Relaxed structures from a DFT study of Nb on Cu's site at the 1/2⟨110⟩ edge dislocation in Cu (Fm-3m)

They can include metastable forms and reference structures, such as a clean host or a free molecule. Learned potentials proposed many of the starting structures, and made any amorphous part.

The defect in the dipole's cell (Cu743Nb), relaxed in PBEsol with the first 504 atoms held:
744
Lattice="39.2928 0 0 0.0652 24.6673 2.1821 0 0 8.7284" pbc="T T T"
Cu 5.089 1.185 0.643
Cu 7.713 1.241 0.63
Cu 12.999 1.242 0.629
Cu 15.63 1.194 0.639
Cu 10.354 1.254 0.627
Cu 18.799 7.198 0.646
Cu 36.534 0.855 0.705
Cu 39.145 0.963 0.687
Cu 2.47 1.083 0.664
Cu 4.413 7.314 0.707
Cu 16.393 7.328 0.745
Cu 6.801 7.376 0.841
Cu 14.007 7.36 0.882
Cu 9.194 7.347 0.952
Cu 11.606 7.337 0.968
Cu 11.69 3.262 1.247
Cu 1.09 3.043 1.344
Cu 3.714 3.163 1.313
Cu 6.355 3.248 1.277
Cu 14.358 3.248 1.267
Cu 17.007 3.177 1.303
Cu 9.016 3.266 1.251
Cu 25.071 9.005 1.345
Cu 27.552 8.967 1.328
Cu 30.038 8.955 1.322
Cu 32.524 8.962 1.328
Cu 35.009 8.998 1.342
Cu 35.184 2.846 1.381
Cu 37.776 2.931 1.367
Cu 22.6 9.085 1.366
Cu 37.483 9.075 1.36
Cu 0.648 9.191 1.385
Cu 20.147 9.207 1.397
Cu 3.089 9.328 1.43
Cu 17.708 9.346 1.448
Cu 34.923 15.206 1.37
Cu 37.361 15.303 1.44
Cu 5.526 9.432 1.498
Cu 15.269 9.433 1.52
Cu 0.508 15.44 1.487
Cu 2.964 15.559 1.514
Cu 5.437 15.64 1.531
Cu 15.375 15.643 1.532
Cu 7.921 15.679 1.546
Cu 12.893 15.679 1.548
Cu 10.399 9.442 1.607
Cu 12.832 9.444 1.587
Cu 7.966 9.455 1.571
Cu 10.407 15.689 1.554
Cu 10.356 5.27 1.825
Cu 13.034 5.269 1.841
Cu 4.961 5.233 1.935
Cu 15.742 5.24 1.909
Cu 7.671 5.276 1.856
Cu 38.989 5.01 2.039
Cu 2.3 5.124 2.001
Cu 18.425 5.138 1.986
Cu 33.853 4.858 2.071
Cu 36.414 4.918 2.061
Cu 28.811 11.034 2.053
Cu 31.277 11.031 2.054
Cu 33.744 11.046 2.075
Cu 23.883 11.112 2.106
Cu 26.346 11.054 2.075
Cu 36.209 11.102 2.103
Cu 21.429 11.22 2.137
Cu 38.665 11.208 2.132
Cu 1.818 11.341 2.164
Cu 18.982 11.357 2.171
Cu 4.266 11.46 2.203
Cu 6.72 11.522 2.248
Cu 16.533 11.468 2.212
Cu 36.041 17.319 2.158
Cu 38.456 17.451 2.243
Cu 37.963 23.549 2.213
Cu 1.288 23.669 2.191
Cu 3.9 23.779 2.171
Cu 6.506 23.856 2.16
Cu 9.114 23.892 2.158
Cu 11.727 23.894 2.159
Cu 14.338 23.862 2.16
Cu 9.175 11.532 2.286
Cu 11.625 11.528 2.291
Cu 14.078 11.518 2.26
Cu 1.626 17.575 2.27
Cu 4.123 17.67 2.273
Cu 6.636 17.729 2.274
Cu 14.188 17.732 2.275
Cu 9.154 17.755 2.276
Cu 11.671 17.755 2.277
Cu 3.779 1.138 2.835
Cu 6.399 1.22 2.817
Cu 14.316 1.224 2.814
Cu 16.941 1.15 2.831
Cu 9.031 1.251 2.81
Cu 11.678 1.251 2.809
Cu 24.998 6.94 2.784
Cu 27.512 6.899 2.781
Cu 30.03 6.886 2.78
Cu 32.547 6.896 2.782
Cu 35.064 6.934 2.784
Cu 22.495 7.017 2.787
Cu 37.572 7.008 2.784
Cu 0.765 7.115 2.794
Cu 20.02 7.13 2.805
Cu 3.209 7.248 2.841
Cu 32.5 13.112 2.784
Cu 34.956 13.138 2.828
Cu 35.231 0.814 2.894
Cu 37.838 0.906 2.879
Cu 1.16 1.023 2.858
Cu 17.591 7.269 2.869
Cu 37.408 13.226 2.871
Cu 0.561 13.357 2.907
Cu 3.01 13.484 2.937
Cu 17.794 13.494 2.938
Cu 5.608 7.36 2.953
Cu 15.2 7.36 2.996
Cu 5.47 13.57 2.965
Cu 7.936 13.607 2.993
Cu 10.403 13.612 3.007
Cu 12.869 13.604 2.997
Cu 15.334 13.572 2.97
Cu 0.148 19.567 3.039
Cu 2.738 19.674 3.008
Cu 5.306 19.753 2.991
Cu 7.864 19.8 2.985
Cu 10.417 19.815 2.985
Cu 12.971 19.803 2.987
Cu 15.529 19.76 2.993
Cu 12.81 7.347 3.118
Cu 7.995 7.365 3.088
Cu 36.807 19.45 3.092
Cu 10.399 7.336 3.155
Cu 7.683 3.263 3.444
Cu 10.353 3.264 3.428
Cu 13.026 3.259 3.437
Cu 39.077 2.984 3.539
Cu 2.4 3.104 3.512
Cu 5.032 3.214 3.477
Cu 15.685 3.222 3.467
Cu 23.833 9.04 3.537
Cu 26.311 8.982 3.518
Cu 28.795 8.958 3.506
Cu 31.281 8.956 3.506
Cu 33.767 8.975 3.517
Cu 36.248 9.031 3.533
Cu 36.479 2.884 3.558
Cu 21.371 9.142 3.562
Cu 38.715 9.129 3.553
Cu 1.87 9.259 3.587
Cu 18.926 9.278 3.602
Cu 4.307 9.389 3.643
Cu 36.143 15.245 3.589
Cu 38.58 15.371 3.648
Cu 14.05 9.445 3.74
Cu 16.489 9.4 3.664
Cu 6.747 9.452 3.719
Cu 1.733 15.503 3.684
Cu 4.199 15.605 3.705
Cu 16.613 15.611 3.704
Cu 6.678 15.664 3.721
Cu 9.164 15.687 3.733
Cu 11.65 15.686 3.735
Cu 14.135 15.665 3.723
Cu 38.032 21.527 3.731
Cu 1.356 21.648 3.703
Cu 3.956 21.751 3.683
Cu 6.545 21.821 3.673
Cu 14.296 21.827 3.674
Cu 9.128 21.856 3.671
Cu 11.711 21.858 3.672
Cu 9.183 9.448 3.778
Cu 11.615 9.441 3.786
Cu 9.018 5.274 4.016
Cu 11.693 5.269 4.009
Cu 17.093 5.196 4.133
Cu 6.315 5.265 4.074
Cu 14.385 5.262 4.051
Cu 35.132 4.884 4.25
Cu 37.699 4.961 4.234
Cu 0.993 5.065 4.204
Cu 19.741 5.077 4.194
Cu 3.622 5.183 4.154
Cu 27.579 11.041 4.244
Cu 30.044 11.031 4.232
Cu 32.511 11.035 4.245
Cu 32.575 4.841 4.255
Cu 25.114 11.077 4.273
Cu 34.978 11.068 4.271
Cu 37.438 11.149 4.3
Cu 22.654 11.16 4.304
Cu 0.595 11.273 4.329
Cu 20.205 11.288 4.336
Cu 5.203 23.822 4.347
Cu 15.642 23.831 4.346
Cu 7.809 23.879 4.34
Cu 10.42 23.897 4.341
Cu 13.033 23.882 4.341
Cu 3.041 11.406 4.365
Cu 17.758 11.419 4.373
Cu 5.492 11.499 4.407
Cu 15.305 11.501 4.418
Cu 37.243 17.382 4.391
Cu 0.389 17.517 4.444
Cu 36.653 23.495 4.406
Cu 39.272 23.609 4.384
Cu 2.595 23.727 4.363
Cu 7.948 11.531 4.452
Cu 10.4 11.53 4.475
Cu 12.851 11.526 4.461
Cu 2.872 17.626 4.455
Cu 5.379 17.704 4.455
Cu 7.895 17.745 4.457
Cu 12.93 17.747 4.459
Cu 15.445 17.709 4.456
Cu 10.413 17.758 4.459
Cu 2.47 1.083 5.029
Cu 5.089 1.185 5.007
Cu 7.713 1.241 4.994
Cu 12.999 1.242 4.993
Cu 15.63 1.194 5.003
Cu 10.354 1.254 4.991
Cu 26.254 6.915 4.964
Cu 28.771 6.889 4.962
Cu 31.288 6.888 4.963
Cu 33.806 6.911 4.966
Cu 23.744 6.974 4.967
Cu 36.32 6.966 4.966
Cu 21.253 7.069 4.975
Cu 38.819 7.058 4.969
Cu 1.993 7.179 4.992
Cu 18.799 7.198 5.011
Cu 33.728 13.119 4.987
Cu 36.183 13.174 5.033
Cu 36.534 0.855 5.07
Cu 39.145 0.963 5.051
Cu 4.413 7.314 5.071
Cu 16.393 7.328 5.109
Cu 38.631 13.289 5.072
Cu 1.784 13.423 5.105
Cu 19.02 13.436 5.105
Cu 4.239 13.533 5.133
Cu 16.565 13.54 5.136
Cu 6.801 7.376 5.206
Cu 14.007 7.36 5.246
Cu 6.703 13.594 5.162
Cu 9.17 13.612 5.185
Cu 11.636 13.61 5.187
Cu 14.101 13.593 5.167
Cu 38.132 19.508 5.243
Cu 1.447 19.623 5.204
Cu 4.023 19.717 5.18
Cu 6.586 19.781 5.169
Cu 9.141 19.811 5.166
Cu 11.694 19.812 5.167
Cu 14.249 19.785 5.171
Cu 9.194 7.347 5.316
Cu 11.606 7.337 5.332
Cu 6.355 3.248 5.641
Cu 14.358 3.248 5.632
Cu 9.016 3.266 5.615
Cu 11.69 3.262 5.612
Cu 35.184 2.846 5.746
Cu 37.776 2.931 5.731
Cu 1.09 3.043 5.708
Cu 3.714 3.163 5.677
Cu 17.007 3.177 5.668
Cu 25.071 9.005 5.709
Cu 27.552 8.967 5.693
Cu 30.038 8.955 5.686
Cu 32.524 8.962 5.692
Cu 35.009 8.998 5.707
Cu 22.6 9.085 5.73
Cu 37.483 9.075 5.724
Cu 34.923 15.206 5.734
Cu 0.648 9.191 5.75
Cu 20.147 9.207 5.761
Cu 3.089 9.328 5.794
Cu 17.708 9.346 5.812
Cu 37.361 15.303 5.804
Cu 5.526 9.432 5.862
Cu 15.269 9.433 5.884
Cu 7.966 9.455 5.936
Cu 0.508 15.44 5.851
Cu 2.964 15.559 5.878
Cu 5.437 15.64 5.896
Cu 15.375 15.643 5.896
Cu 7.921 15.679 5.91
Cu 10.407 15.689 5.918
Cu 12.893 15.679 5.912
Cu 36.717 21.469 5.93
Cu 39.343 21.589 5.898
Cu 2.658 21.703 5.874
Cu 5.251 21.791 5.859
Cu 7.837 21.843 5.854
Cu 13.003 21.847 5.855
Cu 15.589 21.798 5.86
Cu 10.42 21.861 5.854
Cu 10.399 9.442 5.971
Cu 12.832 9.444 5.951
Cu 7.671 5.276 6.22
Cu 10.356 5.27 6.189
Cu 13.034 5.268 6.205
Cu 18.425 5.138 6.35
Cu 4.961 5.233 6.299
Cu 15.742 5.24 6.273
Cu 33.853 4.858 6.435
Cu 36.414 4.918 6.425
Cu 38.989 5.01 6.403
Cu 2.3 5.124 6.365
Cu 28.811 11.034 6.417
Cu 31.277 11.031 6.418
Cu 33.744 11.046 6.439
Cu 26.346 11.054 6.439
Cu 23.883 11.112 6.471
Cu 36.209 11.102 6.468
Cu 21.429 11.22 6.501
Cu 38.665 11.208 6.496
Cu 1.818 11.341 6.528
Cu 18.982 11.357 6.535
Cu 36.041 17.319 6.522
Cu 3.9 23.779 6.536
Cu 6.506 23.856 6.524
Cu 9.114 23.892 6.523
Cu 11.727 23.894 6.523
Cu 14.338 23.862 6.525
Cu 4.266 11.46 6.567
Cu 6.72 11.522 6.612
Cu 9.175 11.532 6.65
Cu 14.078 11.518 6.624
Cu 16.533 11.468 6.577
Cu 38.456 17.451 6.607
Cu 1.626 17.575 6.634
Cu 4.123 17.67 6.637
Cu 6.636 17.729 6.638
Cu 14.188 17.732 6.639
Cu 9.154 17.755 6.641
Cu 11.671 17.755 6.642
Cu 37.963 23.549 6.577
Cu 1.288 23.669 6.555
Cu 11.625 11.528 6.655
Cu 24.998 6.94 7.148
Cu 27.512 6.899 7.145
Cu 30.03 6.886 7.144
Cu 32.547 6.896 7.146
Cu 35.064 6.934 7.148
Cu 37.572 7.008 7.148
Cu 32.5 13.112 7.148
Cu 37.838 0.906 7.243
Cu 1.16 1.023 7.222
Cu 3.779 1.138 7.199
Cu 6.399 1.22 7.181
Cu 14.316 1.224 7.178
Cu 16.941 1.15 7.195
Cu 9.031 1.251 7.173
Cu 11.678 1.251 7.173
Cu 22.495 7.017 7.151
Cu 0.765 7.115 7.157
Cu 20.02 7.13 7.168
Cu 3.209 7.248 7.204
Cu 17.591 7.269 7.233
Cu 34.956 13.138 7.192
Cu 37.408 13.226 7.235
Cu 35.231 0.814 7.258
Cu 5.608 7.36 7.316
Cu 0.561 13.357 7.271
Cu 3.01 13.484 7.302
Cu 17.794 13.494 7.303
Cu 5.47 13.57 7.33
Cu 15.334 13.572 7.334
Cu 7.864 19.8 7.349
Cu 10.417 19.815 7.349
Cu 15.2 7.36 7.36
Cu 7.936 13.607 7.357
Cu 10.403 13.612 7.371
Cu 12.869 13.604 7.362
Cu 0.148 19.567 7.403
Cu 2.738 19.674 7.372
Cu 5.306 19.753 7.355
Cu 12.971 19.803 7.351
Cu 15.529 19.76 7.357
Cu 10.399 7.336 7.519
Cu 12.809 7.347 7.482
Cu 7.995 7.365 7.452
Cu 36.807 19.45 7.456
Cu 5.032 3.214 7.841
Cu 15.685 3.222 7.83
Cu 7.683 3.263 7.808
Cu 10.353 3.264 7.792
Cu 13.026 3.259 7.801
Cu 36.479 2.884 7.921
Cu 39.077 2.984 7.902
Cu 2.4 3.104 7.875
Cu 23.833 9.04 7.901
Cu 26.311 8.982 7.882
Cu 28.795 8.958 7.869
Cu 31.281 8.956 7.869
Cu 33.767 8.975 7.881
Cu 36.248 9.031 7.896
Cu 21.371 9.142 7.926
Cu 38.715 9.129 7.917
Cu 1.87 9.259 7.951
Cu 18.926 9.278 7.965
Cu 4.307 9.389 8.007
Cu 16.489 9.4 8.028
Cu 36.143 15.245 7.954
Cu 38.58 15.371 8.013
Cu 1.733 15.503 8.049
Cu 3.956 21.751 8.048
Cu 6.545 21.821 8.037
Cu 14.296 21.827 8.038
Cu 9.128 21.856 8.036
Cu 11.711 21.858 8.036
Cu 9.183 9.448 8.142
Cu 14.05 9.445 8.104
Cu 6.747 9.452 8.083
Cu 4.199 15.605 8.07
Cu 16.613 15.611 8.069
Cu 6.678 15.664 8.086
Cu 9.164 15.687 8.098
Cu 11.65 15.686 8.099
Cu 14.135 15.665 8.088
Cu 38.032 21.527 8.095
Cu 1.356 21.648 8.067
Cu 11.615 9.441 8.15
Cu 6.315 5.265 8.438
Cu 9.018 5.274 8.38
Cu 11.693 5.269 8.373
Cu 14.385 5.262 8.414
Cu 3.622 5.183 8.518
Cu 17.093 5.196 8.497
Cu 32.575 4.841 8.619
Cu 35.132 4.884 8.613
Cu 37.699 4.961 8.597
Cu 0.993 5.065 8.568
Cu 19.741 5.077 8.558
Cu 27.579 11.041 8.608
Cu 30.044 11.031 8.596
Cu 32.511 11.035 8.608
Cu 25.114 11.077 8.637
Cu 34.978 11.068 8.635
Cu 37.438 11.149 8.663
Cu 22.654 11.16 8.668
Cu 0.595 11.273 8.693
Cu 20.205 11.288 8.699
Cu 3.041 11.406 8.729
Cu 17.758 11.419 8.737
Cu 39.272 23.609 8.749
Cu 2.595 23.727 8.727
Cu 5.203 23.822 8.711
Cu 15.642 23.831 8.711
Cu 7.809 23.879 8.705
Cu 10.42 23.897 8.706
Cu 13.033 23.882 8.706
Cu 5.492 11.499 8.771
Cu 7.948 11.531 8.816
Cu 10.4 11.53 8.839
Cu 12.851 11.526 8.825
Cu 15.305 11.501 8.782
Cu 37.243 17.382 8.756
Cu 0.389 17.517 8.809
Cu 2.872 17.626 8.82
Cu 5.379 17.704 8.82
Cu 7.895 17.745 8.822
Cu 12.93 17.747 8.823
Cu 15.445 17.709 8.821
Cu 10.413 17.758 8.824
Cu 36.653 23.495 8.771
Cu 26.254 6.915 9.328
Cu 28.771 6.889 9.326
Cu 31.288 6.888 9.327
Cu 33.806 6.911 9.329
Cu 23.744 6.974 9.331
Cu 36.32 6.966 9.33
Cu 21.253 7.069 9.338
Cu 38.819 7.058 9.332
Cu 1.993 7.179 9.356
Cu 33.728 13.119 9.352
Cu 36.183 13.174 9.398
Cu 38.631 13.289 9.437
Cu 1.784 13.423 9.47
Cu 19.02 13.436 9.47
Cu 4.239 13.533 9.498
Cu 16.565 13.54 9.501
Cu 6.703 13.594 9.527
Cu 9.17 13.612 9.549
Cu 14.101 13.593 9.532
Cu 4.023 19.717 9.545
Cu 6.586 19.781 9.534
Cu 9.141 19.811 9.531
Cu 11.694 19.812 9.532
Cu 14.249 19.785 9.536
Cu 11.636 13.61 9.552
Cu 38.132 19.508 9.608
Cu 1.447 19.623 9.568
Cu 2.658 21.703 10.239
Cu 5.251 21.791 10.224
Cu 7.837 21.843 10.218
Cu 13.003 21.847 10.22
Cu 15.589 21.798 10.224
Cu 10.42 21.861 10.219
Cu 36.717 21.469 10.295
Cu 39.343 21.589 10.263
Cu 26.097 0.799 0.7
Cu 28.734 0.781 0.717
Cu 31.328 0.756 0.716
Cu 33.931 0.784 0.716
Cu 23.462 0.893 0.704
Cu 20.865 0.981 0.681
Cu 18.25 1.098 0.66
Cu 19.636 3.059 1.338
Cu 27.433 2.803 1.377
Cu 30.027 2.799 1.386
Cu 32.602 2.8 1.386
Cu 24.846 2.855 1.372
Cu 22.24 2.956 1.364
Cu 25.181 15.205 1.367
Cu 22.741 15.304 1.437
Cu 20.303 15.45 1.483
Cu 17.847 15.567 1.511
Cu 28.856 17.286 1.916
Cu 31.261 17.29 1.925
Cu 21.04 5.026 2.033
Cu 26.452 17.275 2.007
Cu 33.654 17.265 2.027
Cu 28.744 4.835 2.069
Cu 31.302 4.838 2.075
Cu 23.627 4.927 2.053
Cu 26.189 4.868 2.062
Cu 24.063 17.301 2.16
Cu 21.653 17.459 2.238
Cu 30.1 23.399 2.246
Cu 32.73 23.405 2.247
Cu 24.76 23.504 2.242
Cu 35.348 23.453 2.234
Cu 22.161 23.568 2.209
Cu 19.551 23.686 2.189
Cu 16.943 23.792 2.17
Cu 19.192 17.585 2.266
Cu 16.698 17.676 2.271
Cu 27.479 23.449 2.255
Cu 25.143 13.144 2.829
Cu 27.597 13.118 2.784
Cu 30.048 13.112 2.765
Cu 24.791 0.818 2.876
Cu 27.403 0.763 2.881
Cu 30.023 0.753 2.896
Cu 32.631 0.765 2.901
Cu 22.173 0.92 2.873
Cu 19.558 1.04 2.856
Cu 22.689 13.233 2.872
Cu 20.243 13.368 2.907
Cu 20.682 19.578 3.036
Cu 18.092 19.684 3.006
Cu 23.335 19.453 3.098
Cu 26.059 19.345 3.228
Cu 28.758 19.369 3.238
Cu 31.429 19.365 3.225
Cu 34.119 19.374 3.168
Cu 26.14 2.828 3.549
Cu 23.55 2.894 3.547
Cu 20.945 2.997 3.534
Cu 18.322 3.121 3.504
Cu 26.399 15.199 3.509
Cu 28.834 15.2 3.46
Cu 31.266 15.193 3.461
Cu 33.704 15.188 3.515
Cu 28.725 2.79 3.561
Cu 31.31 2.788 3.568
Cu 33.894 2.819 3.567
Cu 23.958 15.242 3.59
Cu 21.522 15.378 3.644
Cu 19.077 15.514 3.681
Cu 22.08 21.538 3.718
Cu 19.475 21.661 3.704
Cu 16.882 21.761 3.683
Cu 24.708 21.424 3.821
Cu 27.448 21.385 3.849
Cu 30.112 21.381 3.799
Cu 32.761 21.38 3.801
Cu 35.403 21.423 3.765
Cu 27.64 17.295 4.137
Cu 30.053 17.304 4.087
Cu 32.46 17.276 4.147
Cu 27.467 4.844 4.25
Cu 24.909 4.889 4.243
Cu 22.338 4.971 4.226
Cu 30.021 4.831 4.253
Cu 25.247 17.262 4.277
Cu 34.846 17.277 4.277
Cu 22.858 17.385 4.387
Cu 20.426 17.527 4.438
Cu 26.116 23.417 4.394
Cu 28.782 23.403 4.428
Cu 31.415 23.397 4.432
Cu 34.04 23.422 4.424
Cu 23.469 23.511 4.404
Cu 20.858 23.625 4.382
Cu 18.247 23.741 4.361
Cu 17.947 17.635 4.451
Cu 26.097 0.799 5.046
Cu 20.871 0.976 5.047
Cu 18.249 1.098 5.025
Cu 26.37 13.128 4.985
Cu 28.823 13.114 4.952
Cu 31.274 13.111 4.952
Cu 23.915 13.179 5.034
Cu 28.706 0.752 5.071
Cu 31.324 0.752 5.081
Cu 33.931 0.785 5.081
Cu 23.488 0.863 5.057
Cu 21.466 13.3 5.073
Cu 21.985 19.514 5.233
Cu 19.378 19.633 5.199
Cu 16.807 19.726 5.18
Cu 35.471 19.402 5.309
Cu 24.685 19.403 5.35
Cu 27.419 19.379 5.43
Cu 30.096 19.368 5.412
Cu 32.773 19.364 5.384
Cu 30.051 15.2 5.634
Cu 27.432 2.8 5.739
Cu 30.016 2.784 5.745
Cu 32.6 2.799 5.75
Cu 22.251 2.941 5.723
Cu 24.847 2.852 5.734
Cu 19.637 3.058 5.701
Cu 25.179 15.204 5.737
Cu 27.617 15.196 5.661
Cu 32.484 15.187 5.664
Cu 22.74 15.307 5.802
Cu 20.302 15.451 5.847
Cu 17.847 15.567 5.875
Cu 23.37 21.476 5.926
Cu 20.78 21.6 5.892
Cu 18.176 21.715 5.873
Cu 26.074 21.395 5.968
Cu 28.802 21.384 5.985
Cu 31.431 21.378 5.988
Cu 34.086 21.392 5.965
Cu 28.847 17.301 6.274
Cu 31.26 17.292 6.287
Cu 28.744 4.833 6.433
Cu 31.298 4.832 6.436
Cu 23.627 4.925 6.417
Cu 26.189 4.865 6.428
Cu 21.044 5.02 6.394
Cu 26.444 17.295 6.371
Cu 33.653 17.265 6.39
Cu 24.058 17.316 6.517
Cu 16.944 23.791 6.535
Cu 21.648 17.459 6.603
Cu 19.189 17.584 6.628
Cu 16.697 17.675 6.636
Cu 27.443 23.404 6.581
Cu 30.093 23.396 6.614
Cu 32.73 23.404 6.612
Cu 24.796 23.455 6.571
Cu 35.348 23.453 6.599
Cu 22.17 23.562 6.576
Cu 19.552 23.685 6.553
Cu 27.597 13.113 7.147
Cu 30.05 13.108 7.127
Cu 24.791 0.828 7.243
Cu 27.403 0.773 7.249
Cu 22.181 0.917 7.235
Cu 19.559 1.039 7.216
Cu 25.142 13.14 7.194
Cu 22.689 13.233 7.236
Cu 30.016 0.749 7.257
Cu 32.629 0.765 7.262
Cu 20.243 13.368 7.271
Cu 23.282 19.448 7.436
Cu 20.668 19.576 7.394
Cu 18.089 19.683 7.37
Cu 34.122 19.373 7.533
Cu 26.059 19.386 7.602
Cu 28.779 19.363 7.594
Cu 31.435 19.365 7.584
Cu 28.84 15.186 7.818
Cu 31.269 15.192 7.825
Cu 26.14 2.829 7.92
Cu 28.725 2.791 7.925
Cu 31.308 2.788 7.929
Cu 33.892 2.819 7.931
Cu 23.55 2.895 7.912
Cu 20.946 2.998 7.895
Cu 18.323 3.121 7.868
Cu 26.401 15.19 7.868
Cu 33.705 15.187 7.879
Cu 23.959 15.244 7.951
Cu 21.521 15.376 8.009
Cu 19.077 15.514 8.045
Cu 16.881 21.761 8.048
Cu 24.697 21.417 8.071
Cu 27.456 21.381 8.101
Cu 35.403 21.423 8.131
Cu 22.072 21.538 8.099
Cu 19.474 21.661 8.061
Cu 30.112 21.379 8.183
Cu 32.762 21.379 8.157
Cu 27.651 17.261 8.481
Cu 30.055 17.299 8.452
Cu 32.461 17.274 8.512
Cu 27.468 4.846 8.614
Cu 30.021 4.831 8.616
Cu 24.909 4.891 8.607
Cu 22.338 4.97 8.589
Cu 25.262 17.261 8.623
Cu 34.847 17.277 8.641
Cu 26.118 23.45 8.741
Cu 20.864 23.623 8.745
Cu 18.249 23.741 8.726
Cu 22.862 17.379 8.752
Cu 20.426 17.525 8.803
Cu 17.948 17.635 8.816
Cu 28.76 23.394 8.786
Cu 31.41 23.395 8.795
Cu 34.038 23.421 8.79
Cu 23.489 23.501 8.761
Cu 26.371 13.125 9.349
Cu 28.823 13.113 9.316
Cu 31.276 13.106 9.317
Cu 23.915 13.18 9.397
Cu 21.466 13.298 9.437
Cu 16.807 19.726 9.545
Cu 24.568 19.354 9.641
Cu 21.964 19.514 9.602
Cu 19.376 19.633 9.565
Cu 32.775 19.363 9.748
Cu 35.473 19.402 9.674
Cu 27.493 19.314 9.76
Cu 30.115 19.366 9.781
Cu 27.619 15.193 10.023
Cu 30.055 15.189 9.997
Cu 32.485 15.187 10.028
Cu 18.172 21.715 10.237
Nb 26.069 21.371 10.318
Cu 34.087 21.392 10.329
Cu 23.377 21.478 10.291
Cu 20.759 21.603 10.26
Cu 28.783 21.382 10.356
Cu 31.451 21.379 10.352
